Relaxed point defects in HgMg24O32Zn7 (P4/mmm)

Each is one defect in a periodic cell, named by the atoms that it adds and removes. Nearby atoms may have rearranged, and its site needn't be the most stable one. Unless it was free, the lattice is the bulk crystal's, which may come from another functional.

One interstitial Hg atom (Hg3Mg48O64Zn14, charge +2), loosely relaxed in r2SCAN:
129
Lattice="6.0053 6.0053 0 -6.0053 6.0053 0 0 0 17.01" pbc="T T T"
Mg 1.516 1.522 2.095
O -0.002 3.011 2.057
Mg -1.512 4.494 2.109
Mg 1.515 4.5 2.122
Mg 4.49 4.495 2.107
O -2.995 6.006 2.054
O 3.001 6.005 2.076
Mg -1.512 7.517 2.109
Mg 1.515 7.511 2.122
Mg 4.489 7.517 2.108
O -0.002 8.999 2.057
Mg 1.516 10.489 2.095
O 3.01 3.012 2.158
O 3.009 9 2.158
O 0.001 6.006 2.309
O 5.995 6.006 2.267
Zn -0.019 3.037 4.139
Zn -2.984 6.007 4.135
Zn -0.02 8.976 4.139
O -1.505 1.507 4.239
O 1.513 1.526 4.156
Mg 3.029 3.032 4.19
O -1.508 4.498 4.242
O 4.5 4.499 4.238
Zn 3.007 6.006 4.201
Mg 5.989 6.006 4.206
O -1.507 7.514 4.243
Mg 3.029 8.979 4.189
O 1.512 10.485 4.154
O 1.515 4.507 4.256
Mg 0.003 6.006 4.275
O 1.514 7.505 4.257
Mg 1.497 1.678 6.084
Mg 1.498 10.336 6.081
O 5.994 6.007 6.236
Mg -1.505 1.512 6.316
O 0.002 3.011 6.324
O 2.995 3.011 6.339
Mg -1.505 4.484 6.314
Mg 1.507 4.509 6.326
O -2.985 6.005 6.265
Mg -1.504 7.527 6.314
Mg 1.507 7.503 6.327
O 0.004 9.003 6.325
O 2.993 9.002 6.339
Mg -1.503 10.501 6.315
O -0.006 6.006 6.383
O 3.008 6.005 6.404
Hg -4.509 6.005 8.013
O -1.539 1.596 8.457
Zn -0.029 3.065 8.479
Mg 3.023 3.072 8.494
O -1.51 4.382 8.455
O 1.519 4.511 8.498
Zn 0.173 6.006 8.465
Zn 2.859 6.006 8.466
O 1.521 7.5 8.499
O -1.51 7.631 8.454
Zn -0.026 8.945 8.479
Mg 3.025 8.939 8.494
O -1.539 10.414 8.458
O 1.505 1.895 8.681
O 1.506 10.115 8.687
Zn -2.291 6.006 8.874
Zn 5.294 6.007 8.92
O -0.041 6.005 10.598
O 3.046 6.005 10.568
Mg 1.506 1.562 10.712
O -2.985 2.991 10.679
O -0.018 3.009 10.684
Mg 1.506 4.491 10.651
O -2.996 6.006 10.664
O 5.994 6.006 10.71
Mg 1.506 7.519 10.652
O -2.985 9.02 10.678
O -0.019 9.001 10.685
Mg 1.506 10.449 10.714
Mg -1.545 1.58 10.78
Mg -1.47 4.42 10.768
Mg -1.47 7.59 10.768
Mg -1.545 10.431 10.778
O 1.514 4.516 12.725
Mg 0.009 6.006 12.734
O 1.513 7.496 12.725
Zn 0.023 3.007 12.821
Mg 2.992 3.007 12.795
O -4.489 4.503 12.753
O -1.505 4.501 12.771
O 4.491 4.503 12.778
Mg -6.003 6.005 12.758
Zn -2.995 6.006 12.833
Zn 2.993 6.006 12.814
O -4.49 7.508 12.753
O -1.505 7.511 12.771
O 4.491 7.507 12.779
Zn 0.022 9.004 12.821
Mg 2.993 9.003 12.795
O -6 6.005 14.704
O 0.006 6.006 14.696
O 2.996 3.005 14.826
O 2.996 9.006 14.826
Mg 1.515 1.515 14.875
O 0.004 3.006 14.909
Mg -4.49 4.491 14.875
Mg -1.511 4.493 14.87
Mg 1.513 4.5 14.871
Mg 4.487 4.493 14.873
O -3.003 6.005 14.921
O 2.999 6.005 14.921
Mg -1.512 7.518 14.87
Mg 1.513 7.511 14.871
Mg 4.488 7.518 14.873
O 0.003 9.006 14.91
Hg 0.001 0 16.99
O -1.604 1.604 16.993
O 1.605 1.608 16.997
Mg -0.001 3.007 16.992
Mg 3.003 3.007 16.999
O -1.604 4.403 16.991
O 1.602 4.405 16.999
O 4.401 4.402 16.993
Mg -3.001 6.006 16.992
Hg -0.001 6.005 17.005
Mg 3 6.005 17
O -1.604 7.608 16.991
O 1.602 7.606 16.999
Mg -0.001 9.004 16.992
Mg 3.003 9.004 16.999
O 1.605 10.404 16.998

One interstitial Hg atom (Hg3Mg48O64Zn14, charge +1, atomic moments summing to 0.9 μB), loosely relaxed in r2SCAN:
129
Lattice="6.0053 6.0053 0 -6.0053 6.0053 0 0 0 17.01" pbc="T T T"
O -0.002 3.012 2.036
O -0.002 9 2.036
Mg 1.514 1.529 2.083
O 3.007 3.013 2.132
Mg -1.511 4.489 2.102
Mg 1.516 4.501 2.118
Mg 4.485 4.495 2.095
O -2.998 6.006 2.051
O 2.999 6.006 2.056
Mg -1.511 7.522 2.102
Mg 1.516 7.51 2.118
Mg 4.485 7.516 2.095
O 3.007 8.998 2.132
Mg 1.514 10.482 2.083
O 5.997 6.005 2.247
O 0.003 6.005 2.292
O 1.504 1.548 4.125
Zn -0.029 3.041 4.129
Zn -2.974 6.006 4.117
Zn -0.029 8.971 4.129
O 1.504 10.463 4.125
O -1.514 1.513 4.201
Mg 3.037 3.042 4.168
O -1.493 4.475 4.203
O 1.514 4.503 4.244
O 4.492 4.493 4.201
Zn 3.006 6.006 4.204
Mg 5.979 6.006 4.183
O -1.493 7.536 4.203
O 1.513 7.509 4.244
Mg 3.037 8.969 4.168
Mg 0.002 6.006 4.265
Mg 1.477 1.775 6.034
Mg 1.477 10.236 6.034
O -2.863 6.006 6.116
O 5.9 6.006 6.148
O -0.017 3.034 6.332
O 3 3.029 6.331
Mg -1.498 4.492 6.313
Mg 1.508 4.54 6.348
Mg 4.495 4.504 6.318
Mg -1.498 7.52 6.313
Mg 1.508 7.471 6.349
Mg 4.495 7.507 6.318
O -0.017 8.977 6.332
O 3 8.982 6.331
O 0.01 6.005 6.351
O 3.002 6.006 6.365
Hg -4.459 6.005 7.719
Zn -0.015 3.045 8.521
Mg 3.011 3.054 8.522
O -1.481 4.406 8.486
O 4.444 4.449 8.495
O 1.53 4.537 8.499
Zn 0.141 6.006 8.481
Zn 2.927 6.005 8.488
O 1.53 7.474 8.499
O -1.481 7.605 8.486
O 4.444 7.562 8.495
Zn -0.015 8.967 8.521
Mg 3.011 8.957 8.522
O 1.494 1.89 8.791
O 1.494 10.121 8.791
Zn -2.413 6.006 8.91
Zn 5.489 6.006 8.887
O -0.029 6.006 10.641
O 3.02 6.006 10.626
Mg 1.504 1.546 10.733
O -2.973 2.982 10.712
O -0.029 3.019 10.737
Mg 1.505 4.491 10.656
O -2.981 6.006 10.742
Mg 1.505 7.52 10.656
O -2.973 9.029 10.712
O -0.029 8.992 10.737
Mg 1.504 10.465 10.733
Mg -1.542 1.555 10.768
Mg -1.469 4.432 10.778
O 5.977 6.006 10.756
Mg -1.469 7.579 10.778
Mg -1.542 10.456 10.768
Mg 0.008 6.006 12.74
Zn 0.014 3.007 12.824
Mg 2.995 3.011 12.795
O -4.493 4.502 12.779
O -1.507 4.501 12.798
O 1.509 4.512 12.752
O 4.487 4.506 12.797
Zn 2.987 6.006 12.8
Mg 5.997 6.006 12.771
O -4.493 7.51 12.779
O -1.507 7.511 12.798
O 1.509 7.5 12.752
O 4.488 7.506 12.797
Zn 0.014 9.005 12.824
Mg 2.995 9 12.795
Zn -2.991 6.006 12.852
O -6.003 6.006 14.717
O 0.004 6.006 14.709
O 2.996 3.005 14.836
O 2.996 9.006 14.836
Mg 1.515 1.518 14.871
O 0.001 3.004 14.927
Mg -1.512 4.491 14.871
Mg 1.513 4.499 14.864
Mg 4.482 4.492 14.869
O -3.005 6.006 14.941
O 2.996 6.006 14.931
Mg -1.512 7.52 14.871
Mg 1.513 7.512 14.864
Mg 4.482 7.519 14.869
O 0.001 9.007 14.927
Mg 1.515 10.493 14.871
O 1.606 1.605 16.994
Mg -0.001 3.007 16.988
Mg 3.001 3.007 16.989
O -4.399 4.4 16.994
O -1.606 4.404 16.993
O 1.601 4.405 16.995
O 4.398 4.402 16.99
Mg -3.002 6.005 16.992
Hg 0 6.005 17.002
Mg 2.997 6.005 16.992
Hg 6.003 6.005 16.983
O -1.606 7.607 16.993
O 1.601 7.606 16.995
O 4.398 7.609 16.99
Mg -0.001 9.005 16.988
Mg 3.001 9.004 16.989

One interstitial Zn atom (Hg2Mg48O64Zn15, charge +2), loosely relaxed in r2SCAN:
129
Lattice="6.0053 6.0053 0 -6.0053 6.0053 0 0 0 17.01" pbc="T T T"
Mg -1.508 1.508 2.127
Mg 1.518 1.517 2.123
O 0 3.009 2.095
Mg -4.488 4.489 2.122
Mg -1.511 4.497 2.123
Mg 1.518 4.498 2.133
Mg 4.498 4.498 2.127
O -2.996 6.005 2.07
O 3.007 6.005 2.088
Mg -1.511 7.513 2.124
Mg 1.518 7.512 2.133
O 0 9.001 2.096
O -2.992 2.998 2.185
O -2.991 9.013 2.184
O 0.001 0 2.304
O 0 6.005 2.317
Mg -2.974 2.975 4.222
Zn -0.015 3.038 4.188
Mg 3.031 3.031 4.222
O -4.479 4.499 4.224
Zn -2.991 6.005 4.164
Zn 3.015 6.005 4.208
O -4.479 7.512 4.224
Zn -0.015 8.972 4.189
O -1.487 1.503 4.28
O -1.525 4.514 4.286
O 1.516 4.505 4.275
Mg -6.003 6.006 4.263
Mg -0.001 6.005 4.287
O -1.526 7.497 4.287
O 1.516 7.505 4.275
O -1.487 10.508 4.279
Mg 1.516 1.725 6.167
Mg 1.516 10.286 6.168
Mg -1.509 1.518 6.358
O 0 3.017 6.355
O 3.013 3.024 6.363
Mg -1.49 4.478 6.361
Mg 1.507 4.524 6.353
O -5.962 6.006 6.38
O -0.012 6.005 6.385
O 3.015 6.006 6.409
Mg -1.49 7.533 6.362
Mg 1.506 7.487 6.353
O 0 8.995 6.354
O 3.013 8.986 6.363
Mg -1.509 10.494 6.357
O -3.051 6.006 6.496
Zn -4.59 6.006 7.808
O -1.555 1.588 8.487
Zn 0.008 3.022 8.514
Mg 3.007 3.025 8.506
O -1.475 4.409 8.49
O 1.518 4.483 8.494
Zn 0.122 6.005 8.496
Zn 2.864 6.006 8.487
O 1.517 7.528 8.494
O -1.475 7.602 8.49
Zn 0.008 8.989 8.514
Mg 3.007 8.986 8.507
O 1.518 10.33 8.548
O -1.556 10.424 8.486
O 1.519 1.681 8.55
Zn -2.49 6.006 8.692
Zn 5.396 6.006 8.837
O -3.004 3.007 10.629
O -0.008 2.995 10.643
Mg 1.501 4.49 10.644
O -2.996 6.006 10.585
O -0.012 6.006 10.6
O 3.025 6.005 10.569
Mg 1.501 7.521 10.643
O -3.004 9.004 10.629
O -0.007 9.017 10.643
Mg 1.509 1.526 10.652
Mg -1.552 1.572 10.729
Mg -1.475 4.457 10.691
O 5.998 6.005 10.664
Mg -1.474 7.555 10.692
Mg -1.552 10.44 10.729
Mg 1.51 10.485 10.651
O -4.49 4.51 12.72
O -1.51 4.501 12.73
O 1.51 4.505 12.714
O 4.491 4.502 12.747
Mg -6.003 6.006 12.729
Mg 0.002 6.006 12.703
O -4.491 7.503 12.72
O -1.51 7.512 12.73
O 1.51 7.507 12.714
O 4.491 7.511 12.747
Zn 0.014 3.002 12.797
Mg 2.992 2.999 12.755
Zn -2.997 6.006 12.798
Zn 2.991 6.006 12.793
Zn 0.015 9.011 12.797
Mg 2.992 9.013 12.756
O -6.003 6.006 14.687
O 0.002 6.006 14.674
O 2.998 3.002 14.807
Mg -1.512 4.493 14.85
O 2.998 9.009 14.807
O 0.002 3.003 14.905
Mg -4.491 4.493 14.855
Mg 1.512 4.496 14.851
Mg 4.488 4.492 14.857
O -3.003 6.005 14.911
O 2.999 6.006 14.909
Mg -4.491 7.518 14.855
Mg -1.512 7.518 14.85
Mg 1.512 7.516 14.851
Mg 4.489 7.519 14.857
O 0.002 9.008 14.906
O -1.602 1.604 17.002
O 1.603 1.605 17.005
Mg -3.002 3.001 16.993
Mg 0.001 3.005 16.999
Mg 3.004 3.004 16.993
O -1.601 4.402 16.998
O 1.603 4.405 17.003
O 4.403 4.402 17.002
Hg -6.003 6.005 16.996
Mg -3.001 6.005 16.994
Hg 0.002 6.005 16.995
Mg 3.002 6.005 16.996
O -1.6 7.608 16.998
O 1.603 7.606 17.003
Mg 0.001 9.006 17
O 1.603 10.405 17.005

One interstitial Zn atom (Hg2Mg48O64Zn15, charge +1, atomic moments summing to 0.8 μB), loosely relaxed in r2SCAN:
129
Lattice="6.0053 6.0053 0 -6.0053 6.0053 0 0 0 17.01" pbc="T T T"
Mg -1.501 1.514 2.125
O 0.01 3.012 2.081
Mg -4.47 4.481 2.121
Mg -1.501 4.496 2.128
Mg 1.527 4.498 2.141
O -2.981 6.005 2.065
O 3.014 6.006 2.078
Mg -4.47 7.53 2.122
Mg -1.501 7.515 2.128
Mg 1.526 7.513 2.141
O 0.01 8.999 2.081
Mg -1.502 10.497 2.125
O -2.982 2.997 2.167
O -2.982 9.014 2.167
O -5.984 6.005 2.274
O 0.009 6.005 2.312
O -1.479 1.511 4.235
Mg -2.956 2.971 4.219
Zn 0.001 3.033 4.202
O -4.447 4.484 4.2
Mg -5.98 6.005 4.217
Zn -2.969 6.006 4.182
Zn 3.035 6.006 4.216
O -4.447 7.527 4.2
Mg -2.957 9.039 4.219
Zn 0 8.978 4.201
O -1.48 10.501 4.235
O -1.506 4.514 4.275
O 1.524 4.502 4.263
Mg 0.014 6.005 4.29
O -1.506 7.497 4.275
O 1.523 7.509 4.263
Mg 1.571 1.689 6.176
O -5.974 6.006 6.173
Mg 1.571 10.322 6.176
O -2.963 2.972 6.335
O 0.025 3.004 6.35
O -2.962 9.039 6.335
O 0.025 9.008 6.35
Mg -1.473 1.492 6.354
Mg -1.474 4.473 6.372
Mg 1.518 4.519 6.362
O -0.009 6.006 6.357
O 3.018 6.006 6.376
Mg -1.474 7.539 6.372
Mg 1.517 7.492 6.362
Mg -1.473 10.519 6.354
O -3.088 6.006 6.484
Zn -4.909 6.006 7.818
O 1.633 1.701 8.519
Zn 0.019 2.966 8.509
Mg 3.021 3.03 8.506
O -1.456 4.446 8.497
O 4.386 4.396 8.51
O 1.494 4.49 8.494
Zn 0.05 6.006 8.503
Zn 2.826 6.006 8.472
O 1.494 7.521 8.495
O -1.456 7.566 8.497
O 4.386 7.615 8.51
Zn 0.019 9.046 8.509
Mg 3.021 8.982 8.506
O 1.633 10.31 8.52
Zn -2.666 6.006 8.59
Zn 5.285 6.006 8.983
Mg 1.504 1.511 10.634
O -0.012 2.995 10.642
Mg 1.493 4.489 10.636
O -3 6.006 10.591
O -0.007 6.005 10.636
O 3.015 6.006 10.61
Mg 1.492 7.522 10.636
O -0.012 9.016 10.642
Mg 1.504 10.5 10.634
O -3.01 3.012 10.656
Mg -1.489 4.484 10.656
Mg -1.489 7.527 10.656
O -3.01 8.999 10.656
Mg -1.561 1.592 10.767
O 5.957 6.006 10.795
Mg -1.561 10.419 10.767
O -4.497 4.506 12.745
O -1.512 4.505 12.736
O 1.504 4.499 12.732
Mg -0.006 6.006 12.704
O -4.497 7.505 12.745
O -1.511 7.507 12.736
O 1.504 7.512 12.732
Mg -3.02 3.023 12.76
Zn 0.011 3.006 12.789
O 4.476 4.483 12.784
Zn -3.009 6.006 12.783
Zn 2.977 6.006 12.788
Mg 5.998 6.006 12.762
O 4.476 7.528 12.785
Mg -3.02 8.988 12.76
Zn 0.011 9.007 12.789
O 0 0 14.712
O 0.001 6.005 14.686
O -3.007 3.009 14.825
Mg -1.511 4.495 14.845
Mg 1.513 4.493 14.848
Mg -1.511 7.516 14.845
Mg 1.513 7.518 14.848
O -3.007 9.002 14.825
O 0.003 3.006 14.917
Mg -4.487 4.491 14.859
Mg 4.482 4.485 14.859
O -3.001 6.006 14.923
O 2.995 6.006 14.921
Mg -4.488 7.52 14.859
Mg 4.482 7.526 14.859
O 0.003 9.005 14.917
O -1.598 1.604 17.001
Mg -2.996 3.002 16.996
Mg 0.006 3.007 16.997
O -4.396 4.399 17.007
O -1.594 4.404 16.999
O 1.608 4.405 17.006
Hg -5.998 6.006 16.994
Mg -2.994 6.006 16.997
Hg 0.007 6.005 16.999
Mg 3.005 6.005 16.999
O -4.396 7.612 17.007
O -1.594 7.607 16.999
O 1.608 7.606 17.006
Mg -2.996 9.009 16.996
Mg 0.006 9.004 16.997
O -1.598 10.407 17.001

O in place of one Mg atom (Hg2Mg47O65Zn14, charge -2), loosely relaxed in r2SCAN:
128
Lattice="6.0053 6.0053 0 -6.0053 6.0053 0 0 0 17.01" pbc="T T T"
Hg -0.028 0.287 0.007
Hg -0.027 5.719 0.008
O -1.526 7.584 0.021
O 1.496 7.58 0.021
Mg -2.969 9.008 0.007
Mg -0.012 9.008 0.03
Mg 2.953 9.008 0.044
O -1.527 10.432 0.021
O 1.496 10.437 0.021
O -1.844 4.524 0.109
Mg -3.028 6.022 0.063
Mg 2.977 5.989 0.064
O 4.161 7.487 0.11
Mg 1.472 1.564 2.133
Mg 1.472 4.441 2.134
Mg -1.526 1.553 2.154
Mg -1.525 4.453 2.153
Mg 4.494 4.509 2.162
O -3.04 6.03 2.177
O 2.965 5.98 2.177
Mg -1.512 7.502 2.162
Mg 1.477 7.494 2.166
O -3 9.008 2.225
O -0.015 9.008 2.151
Mg 1.476 10.522 2.166
O -0.023 3.003 2.277
O 2.947 9.009 2.251
O -0.02 6.006 2.362
O 5.985 6.005 2.361
Zn -0.022 3.003 4.273
Mg 2.99 3.003 4.293
O -1.548 4.516 4.334
O 1.505 4.502 4.339
O 4.486 4.496 4.326
Zn -3.033 6.012 4.251
Mg -0.014 5.996 4.328
Zn 2.972 5.999 4.251
Mg 5.991 6.014 4.328
O -4.501 7.508 4.339
O -1.519 7.515 4.326
O 1.479 7.519 4.331
O 4.457 7.495 4.334
Zn -0.025 9.008 4.263
Mg 2.979 9.008 4.301
O 1.479 10.497 4.331
O -0.005 3.003 6.398
O 3.003 3.003 6.42
Mg -1.515 4.505 6.396
Mg 1.507 4.503 6.399
Mg 4.498 4.5 6.398
O -3.008 6.005 6.426
O -0.004 6.005 6.4
O 2.997 6.005 6.426
O 6.001 6.005 6.4
Mg -4.499 7.507 6.399
Mg -1.507 7.511 6.398
Mg 1.498 7.511 6.402
Mg 4.49 7.506 6.397
O -0.005 9.008 6.427
O 2.995 9.008 6.421
Mg 1.498 10.505 6.402
O -1.507 1.529 8.5
Mg -3 3.003 8.505
Zn 0.01 3.002 8.478
O -4.48 4.486 8.51
O -1.507 4.477 8.5
O 1.525 4.483 8.503
Zn -5.999 6.002 8.502
Zn -2.99 6.001 8.493
Zn 0.006 6.009 8.503
Zn 3.016 6.009 8.493
O -4.48 7.527 8.503
O -1.511 7.524 8.506
O 1.526 7.525 8.51
Mg -2.991 9.008 8.502
Zn 0.007 9.008 8.508
O -1.511 10.491 8.506
O -2.993 3.002 10.602
O 0.007 3.003 10.578
Mg -4.495 4.5 10.616
Mg -1.51 4.512 10.596
Mg 1.537 4.518 10.594
O -6 6.009 10.615
O -2.982 5.993 10.57
O 0.005 6.001 10.615
O 3.024 6.017 10.57
Mg -4.468 7.492 10.594
Mg -1.49 7.512 10.615
Mg 1.51 7.511 10.616
Mg 4.495 7.498 10.596
O -2.984 9.008 10.586
O 0.013 9.008 10.597
Mg -1.49 10.504 10.615
Zn -0.016 3.002 12.587
O 1.584 4.545 12.635
O -4.422 7.466 12.635
O -1.509 1.514 12.708
O -4.488 4.498 12.7
O -1.509 4.491 12.708
Mg -5.977 6.024 12.698
Zn -2.973 6.004 12.743
Mg 0.028 5.985 12.698
Zn 3.032 6.006 12.741
O -1.47 7.51 12.698
O 1.517 7.512 12.7
Mg -2.984 9.008 12.725
Mg 2.992 9.008 12.739
O -1.47 10.506 12.697
Zn 0.021 9.007 12.767
O 0.498 3.007 14.442
O -5.987 6.017 14.671
O 0.018 5.994 14.672
O -2.881 9.008 14.799
O 2.912 9.008 14.803
Mg -1.598 4.508 14.936
Mg 1.625 4.533 14.895
O -2.986 5.997 14.883
O 3.019 6.012 14.883
Mg -4.382 7.48 14.895
Mg -1.462 7.51 14.882
Mg 1.48 7.514 14.891
Mg 4.404 7.498 14.932
O 0.01 9.008 14.893
Mg -1.461 10.505 14.882
Mg 1.48 10.503 14.891
O -0.486 2.997 15.546
O 1.771 4.483 17.004
O -4.234 7.528 17.004

O in place of one Mg atom (Hg2Mg47O65Zn14, charge -4), loosely relaxed in r2SCAN:
128
Lattice="6.0053 6.0053 0 -6.0053 6.0053 0 0 0 17.01" pbc="T T T"
Mg -2.917 9.008 0.03
Mg 0.054 9.011 0.024
O 1.517 10.473 -0.002
O 1.784 4.467 0.055
Mg -3.045 6.025 0.068
Mg 2.962 5.98 0.07
O -4.218 7.541 0.055
O -1.496 7.583 0.064
O -1.495 10.438 0.063
O -1.869 4.628 0.414
O 4.125 7.379 0.438
Mg -4.477 4.501 2.112
Mg 1.532 7.511 2.114
Mg 1.474 1.554 2.154
Mg 1.473 4.449 2.154
Mg 4.511 4.525 2.156
Mg -1.494 7.488 2.157
O 0.013 9.008 2.156
Mg -1.521 1.555 2.296
Mg -1.524 4.451 2.284
O 2.928 5.931 2.268
O -3.071 6.074 2.263
O -2.985 9.007 2.256
O 0.002 3.003 2.352
O -0.001 6.02 2.393
O 2.956 9.011 2.39
O 0.001 11.997 2.393
Zn 0.009 9.009 4.229
Zn 0.017 3.005 4.32
Zn -3.036 6.015 4.267
Mg 0.005 6.016 4.341
Zn 2.969 5.995 4.268
Mg -2.998 9.008 4.293
Mg 0.006 11.999 4.341
O -1.531 4.524 4.384
O 1.511 4.501 4.383
O -4.493 7.509 4.381
O -1.501 7.525 4.35
O 1.48 7.516 4.382
O 4.475 7.488 4.384
Mg 2.961 9.01 4.355
O -1.501 10.491 4.351
O 1.481 10.502 4.383
O -0.007 3.003 6.407
O 3 3.002 6.418
Mg -1.513 4.506 6.406
Mg 1.504 4.503 6.407
O -3.01 6.005 6.434
O -0.008 6.008 6.414
O 2.995 6.005 6.432
O 5.997 6.003 6.414
Mg -4.501 7.507 6.406
Mg -1.508 7.518 6.396
Mg 1.485 7.517 6.415
Mg 4.492 7.505 6.405
O -0.012 9.008 6.435
O 2.992 9.008 6.435
Mg -1.507 10.497 6.396
Mg 1.485 10.5 6.416
O -1.514 1.542 8.474
O 1.504 1.527 8.472
Zn -0.007 3.002 8.474
O -1.514 4.463 8.475
O 1.504 4.478 8.471
O 4.469 4.48 8.479
Zn -3 5.997 8.48
Zn -0.023 6.03 8.495
Zn 3.006 6.014 8.477
O -1.536 7.53 8.48
O 1.509 7.538 8.489
Mg -3 9.007 8.486
Zn -0.033 9.008 8.513
Mg 2.992 9.008 8.498
O 1.509 10.478 8.49
Zn -0.023 11.986 8.496
O 2.994 3.002 10.537
Mg 1.541 4.536 10.525
O -2.974 5.966 10.485
O 3.033 6.045 10.482
Mg -4.464 7.474 10.528
O -0.013 3.002 10.557
Mg -1.521 4.523 10.567
Mg 4.471 4.482 10.635
O -0.027 6.025 10.551
O 5.979 5.985 10.552
Mg -1.534 7.527 10.637
Mg 1.491 7.511 10.597
Mg 4.485 7.488 10.565
O -0.018 9.007 10.564
O 3 9.008 10.565
Mg 1.491 10.505 10.597
O 1.62 4.74 12.438
O -4.386 7.274 12.445
Zn -0.068 3.003 12.552
O -1.535 4.506 12.644
O 1.48 7.545 12.647
O 4.471 7.503 12.64
O 1.479 10.47 12.646
Mg -5.938 5.991 12.657
Mg 0.065 6.016 12.658
O -1.481 7.499 12.699
Mg 2.916 9.01 12.689
O -1.482 10.516 12.697
Zn -2.973 5.996 12.767
Zn 3.033 6.014 12.754
Zn -0.049 9.007 12.799
Mg 2.741 3.005 12.873
O 0.948 3.011 14.028
O -5.975 6.011 14.643
O 0.029 5.995 14.643
Mg -1.502 1.518 14.726
Mg -1.493 4.469 14.744
O 2.816 9.007 14.69
O -2.966 5.985 14.911
O 3.039 6.024 14.908
Mg -1.457 7.507 14.909
Mg 1.482 7.511 14.897
O -2.778 9.009 14.929
O 0.013 9.007 14.908
Mg -1.453 10.507 14.909
Mg 1.485 10.505 14.901
Mg 1.555 4.481 15.011
Mg -4.459 7.539 15.008
O -0.85 2.981 15.702
Mg -2.644 2.997 16.795
Hg -0.075 0.39 16.998
Hg -0.067 5.638 17.003
O 1.516 7.545 17.007

O in place of one Mg atom (Hg2Mg47O65Zn14, charge -1, atomic moments summing to 0.9 μB), loosely relaxed in r2SCAN:
128
Lattice="6.0053 6.0053 0 -6.0053 6.0053 0 0 0 17.01" pbc="T T T"
Hg -0.03 0.209 0.006
Mg -3.004 3.003 0.033
Mg 2.984 3.003 0.005
Hg -0.029 5.797 0.007
O -1.531 7.582 0.018
O 1.501 7.571 0.019
Mg -0.01 9.008 0.024
O -1.531 10.434 0.017
O 1.501 10.445 0.018
O -1.805 4.551 0.111
Mg -3.032 6.027 0.063
Mg 2.973 5.983 0.063
O 4.2 7.46 0.112
O -0.015 9.008 2.131
Mg -1.513 1.547 2.181
Mg 1.463 1.559 2.162
O 2.999 3.003 2.202
Mg 1.463 4.446 2.162
Mg -1.513 4.459 2.181
Mg 4.486 4.504 2.195
O -3.038 6.028 2.166
O 2.967 5.982 2.166
Mg -1.519 7.506 2.195
Mg 1.487 7.501 2.198
O 2.962 9.008 2.227
Mg 1.487 10.515 2.198
O -0.022 3.003 2.285
O -0.018 6.011 2.352
O 5.987 6 2.352
Zn -0.021 3.003 4.289
Mg 2.987 3.003 4.303
O -1.547 4.519 4.329
O 1.508 4.505 4.331
O 4.488 4.491 4.317
Zn -3.03 6.012 4.269
Mg -0.012 5.997 4.333
Zn 2.975 5.998 4.269
Mg 5.993 6.013 4.333
O -4.498 7.505 4.331
O -1.517 7.519 4.317
O 1.483 7.522 4.321
O 4.458 7.492 4.329
Zn -0.02 9.008 4.278
Mg 2.987 9.008 4.311
O 1.483 10.494 4.321
O -0.005 3.003 6.394
O 3.002 3.003 6.416
Mg -1.514 4.505 6.402
Mg 1.505 4.504 6.404
Mg 4.497 4.5 6.403
O -3.007 6.006 6.422
O -0.004 6.008 6.394
O 2.998 6.005 6.422
O 6.001 6.003 6.394
Mg -4.5 7.507 6.404
Mg -1.508 7.511 6.403
Mg 1.5 7.511 6.405
Mg 4.492 7.505 6.402
O -0.004 9.008 6.42
O 2.996 9.008 6.418
Mg 1.5 10.505 6.406
O -1.508 1.527 8.503
Mg -2.999 3.003 8.505
Zn 0.011 3.003 8.479
O -4.48 4.486 8.511
O -1.507 4.479 8.503
O 1.525 4.485 8.505
Zn -5.998 6.003 8.502
Zn -2.99 6.001 8.494
Zn 0.007 6.008 8.502
Zn 3.016 6.009 8.494
O -4.48 7.525 8.505
O -1.511 7.524 8.507
O 1.525 7.524 8.511
Mg -2.993 9.008 8.503
Zn 0.007 9.008 8.504
O -1.511 10.492 8.507
O -2.993 3.003 10.607
O 0.009 3.003 10.583
Mg -4.494 4.5 10.61
Mg -1.506 4.509 10.595
Mg 1.534 4.516 10.592
O -5.999 6.008 10.622
O -2.982 5.993 10.581
O 0.006 6.002 10.622
O 3.023 6.017 10.582
Mg -4.471 7.494 10.592
Mg -1.49 7.511 10.608
Mg 1.511 7.51 10.61
Mg 4.499 7.501 10.595
O -2.985 9.008 10.592
O 0.013 9.008 10.599
Mg -1.49 10.505 10.608
Zn -0.001 3.002 12.589
O -1.508 1.513 12.72
O -4.488 4.497 12.706
O -1.507 4.492 12.72
O 1.582 4.544 12.651
Mg -5.98 6.024 12.692
Zn -2.973 6.001 12.726
Mg 0.025 5.985 12.692
Zn 3.033 6.009 12.726
O -4.424 7.466 12.651
O -1.473 7.512 12.703
O 1.517 7.513 12.707
Mg -2.988 9.008 12.714
Zn 0.021 9.008 12.735
Mg 3 9.008 12.728
O -1.473 10.503 12.703
O 0.476 3.005 14.47
O -5.99 6.014 14.682
O 0.016 5.997 14.682
Mg -1.47 7.516 14.841
Mg 1.487 7.519 14.849
O -2.893 9.008 14.818
O 2.916 9.008 14.821
Mg -1.469 10.499 14.841
Mg 1.488 10.497 14.849
Mg -1.588 4.515 14.894
Mg 1.617 4.541 14.862
O -2.986 5.998 14.898
O 3.019 6.013 14.899
Mg -4.389 7.471 14.861
Mg 4.416 7.494 14.892
O 0.008 9.008 14.902
O -0.502 3 15.572
O 1.722 4.504 17.001
O -4.283 7.506 17.001
